Relaxed structures: AlP0.75Sb0.25/Al0.4375Ga0.5625As0.5P0.5 on GaAs(001)

Each layer is strained to the substrate's lattice, and an alloy is one quasirandom cell.

A superlattice of the two layers (Al35As12Ga13P30Sb6), relaxed in r2SCAN:
96
Lattice="7.9917 0 0 0 7.9917 0 0 0 33.1927" pbc="T T T"
Al 0.115 3.963 0.588
Al 7.981 0.044 0.704
Al 3.869 3.955 0.675
Al 4.016 0.043 0.784
P 1.969 0.039 2.04
P 6.036 0.053 2.127
P 1.956 3.956 2.056
Sb 6.024 3.972 2.134
Al 1.884 6.001 3.301
Al 1.976 1.985 3.444
Al 6.169 6.15 3.537
Al 6.011 1.871 3.67
P 0.082 1.975 4.905
P 3.912 1.969 4.876
P 0.116 6.02 4.886
Sb 3.943 6.008 4.878
Al 0.174 0.002 6.249
Al 0.149 3.994 6.221
Al 3.841 3.845 6.33
Al 3.819 0.137 6.361
P 1.965 0.02 7.782
Sb 6.016 0.017 7.761
P 1.967 3.975 7.77
Sb 6.015 3.978 7.76
Al 1.973 1.98 9.128
Al 1.994 6.014 9.105
Al 6.007 1.998 9.42
Al 5.986 5.993 9.391
P 0.086 1.974 10.573
P 3.904 1.975 10.578
P 0.081 6.019 10.574
P 3.902 6.019 10.575
Al 0.163 3.977 11.828
Al 0.051 0.025 11.938
Al 3.81 4 11.855
Al 3.94 0 11.964
P 6.014 0.039 13.239
P 1.976 0.019 13.342
P 1.968 3.97 13.336
Sb 5.997 3.979 13.264
Al 1.862 5.988 14.609
Al 1.993 1.993 14.719
Al 6.151 6.155 14.666
Al 5.986 1.86 14.78
P 0.007 1.972 16.067
P 3.982 1.967 16.098
P 0.021 6.014 16.102
Sb 3.995 6.01 16.093
Al 0.024 0.019 17.431
Ga 7.948 3.964 17.414
Ga 4.049 3.86 17.529
Ga 3.96 0.124 17.571
P 6.027 3.957 18.848
As 1.95 0.036 18.937
As 6.025 0.029 18.876
As 1.971 3.96 18.859
Al 6.035 5.936 20.196
Al 1.968 2.017 20.344
Ga 6.034 2.048 20.274
Al 1.952 5.976 20.259
P 4.02 2.02 21.59
As 4.012 5.971 21.592
P 7.97 5.971 21.596
P 7.975 2.018 21.656
Ga 4.052 0.053 22.939
Al 7.944 7.984 22.911
Ga 4.006 3.943 22.99
Al 7.984 4.002 22.964
As 1.991 0.01 24.294
P 6.008 0.011 24.291
P 1.99 3.982 24.289
P 6.003 3.986 24.291
Ga 6.039 2.006 25.63
Al 2.003 5.937 25.636
Ga 5.992 5.987 25.591
Ga 1.952 2.052 25.68
As 4.015 2.018 27.027
P 7.972 2.019 27.02
As 4.015 5.971 27.025
As 7.976 5.974 27.023
Al 7.977 0.053 28.351
Ga 7.94 3.944 28.426
Ga 4.012 7.99 28.4
Ga 4.053 3.995 28.474
As 1.983 0.013 29.752
As 6.01 0.009 29.807
As 1.989 3.987 29.823
P 6.01 3.987 29.836
Al 2.014 1.964 31.205
Ga 5.986 2.036 31.205
Al 1.948 6.031 31.179
Al 6.046 5.957 31.185
P 0.013 1.974 32.494
As 3.989 6.02 32.547
P 3.99 1.975 32.556
P 0.01 6.022 32.555
